Relaxed crystal structures

Na2Ti2Bi2O (I4/mmm), relaxed in r2SCAN:
{"group": "I4/mmm", "cell": {"a": 4.198, "c": 16.955}, "sites": [["Na", "4e", 0, 0, 0.1805], ["Ti", "4c", 0, 0.5, 0], ["Bi", "4e", 0, 0, 0.3768], ["O", "2a", 0, 0, 0]]}

K2Ti2Bi2O (I4/mmm), relaxed in r2SCAN:
{"group": "I4/mmm", "cell": {"a": 4.276, "c": 19.24}, "sites": [["K", "4e", 0, 0, 0.181], ["Ti", "4c", 0, 0.5, 0], ["Bi", "4e", 0, 0, 0.3944], ["O", "2a", 0, 0, 0]]}

Cs2Ti2As2O (C2/m), relaxed in r2SCAN:
{"group": "C2/m", "cell": {"a": 12.043, "b": 4.168, "c": 8.941, "beta": 120.1}, "sites": [["Cs", "4i", 0.4246, 0, 0.6421], ["Ti", "4i", 0.1707, 0, 0.048], ["As", "4i", 0.2044, 0, 0.7873], ["O", "2a", 0, 0, 0]]}

Cs2Ti2Sb2O (C2/m), relaxed in r2SCAN:
{"group": "C2/m", "cell": {"a": 12.482, "b": 4.463, "c": 9.43, "beta": 120.15}, "sites": [["Cs", "4i", 0.4256, 0, 0.6389], ["Ti", "4i", 0.1628, 0, 0.0437], ["Sb", "4i", 0.2031, 0, 0.7801], ["O", "2a", 0, 0, 0]]}

K2Ti2Sb2O (I4/mmm), relaxed in r2SCAN:
{"group": "I4/mmm", "cell": {"a": 4.247, "c": 18.693}, "sites": [["K", "4e", 0, 0, 0.1809], ["Ti", "4c", 0, 0.5, 0], ["Sb", "4e", 0, 0, 0.3956], ["O", "2a", 0, 0, 0]]}
